Relaxed surfaces of HfTi4N5 (I4/m)

Miller indices refer to the conventional cell with roughly a = 6.8 Å, c = 4.3 Å. A slab's termination, or an adsorbate's site, needn't be the most stable one. Unless it was free, the lattice is the bulk crystal's, which may come from another functional.

A (001) slab (5 Hf, 25 N and 20 Ti atoms), relaxed in r2SCAN:
50
Lattice="6.8036 0 0 0 6.8036 0 0 0 23.6194" pbc="T T F"
N 3.402 3.402 7.448
Hf 0 0 7.53
N 4.726 0.686 7.459
N 0.686 2.078 7.459
N 6.118 4.726 7.459
N 2.078 6.118 7.459
Ti 2.762 1.36 7.649
Ti 5.444 2.762 7.649
Ti 1.36 4.041 7.649
Ti 4.041 5.444 7.649
N 0 0 9.609
Ti 4.737 0.672 9.651
N 2.707 1.329 9.674
Ti 0.672 2.067 9.651
N 5.474 2.707 9.674
Hf 3.402 3.402 9.676
N 1.329 4.097 9.674
Ti 6.131 4.737 9.651
N 4.097 5.474 9.674
Ti 2.067 6.131 9.651
Hf 0 0 11.81
N 4.737 0.69 11.81
Ti 2.742 1.329 11.81
N 0.69 2.067 11.81
Ti 5.475 2.742 11.81
N 3.402 3.402 11.81
Ti 1.329 4.061 11.81
N 6.113 4.737 11.81
Ti 4.061 5.475 11.81
N 2.067 6.113 11.81
N 2.707 1.329 13.945
N 5.474 2.707 13.945
Hf 3.402 3.402 13.943
N 1.329 4.097 13.945
N 4.097 5.474 13.945
N 0 0 14.011
Ti 4.737 0.672 13.968
Ti 0.672 2.067 13.968
Ti 6.131 4.737 13.968
Ti 2.067 6.131 13.968
Ti 2.762 1.36 15.971
Ti 5.444 2.762 15.971
Ti 1.36 4.041 15.971
Ti 4.041 5.444 15.971
Hf 0 0 16.089
N 4.726 0.686 16.161
N 0.686 2.078 16.161
N 3.402 3.402 16.171
N 6.118 4.726 16.161
N 2.078 6.118 16.161

A (310) slab (5 Hf, 25 N and 20 Ti atoms), relaxed in r2SCAN:
50
Lattice="4.3097 0 0 2.1549 10.7574 0 0 0 23.6668" pbc="T T F"
N 2.155 8.609 7.436
N 2.155 0.057 7.486
N 4.31 2.15 7.515
N 2.155 4.295 7.485
N 4.31 6.407 7.483
Hf 4.31 8.611 7.55
Ti 4.31 0.093 7.674
Ti 2.155 2.151 7.684
Ti 4.31 4.266 7.668
Ti 2.155 6.395 7.667
N 4.31 8.611 9.639
Ti 2.155 0.022 9.663
N 4.31 0.004 9.657
N 2.155 2.117 9.711
Ti 4.31 2.148 9.687
Hf 2.155 4.295 9.718
N 4.31 4.302 9.715
N 2.155 6.481 9.679
Ti 4.31 6.468 9.688
Ti 2.155 8.583 9.668
Hf 0 0 11.833
N 2.155 0 11.833
Ti 2.155 6.496 11.791
N 4.31 6.461 11.778
N 2.155 8.579 11.81
Ti 4.31 8.6 11.774
Ti 2.155 2.157 11.893
N 4.31 2.179 11.857
N 2.155 4.296 11.889
Ti 4.31 4.261 11.876
Hf 4.31 6.463 13.949
N 2.155 2.147 14.028
Ti 4.31 2.174 13.999
Ti 2.155 4.289 13.979
N 4.31 4.276 13.988
N 2.155 6.455 13.952
Ti 2.155 8.609 13.98
N 4.31 8.64 13.956
Ti 4.31 10.735 14.004
N 2.155 10.753 14.01
Ti 4.31 4.362 15.999
Ti 2.155 6.491 15.999
Ti 4.31 8.606 15.982
Ti 2.155 10.665 15.993
Hf 2.155 2.146 16.117
N 4.31 2.148 16.231
N 2.155 4.351 16.183
N 4.31 6.463 16.181
N 2.155 8.607 16.152
N 4.31 10.7 16.18
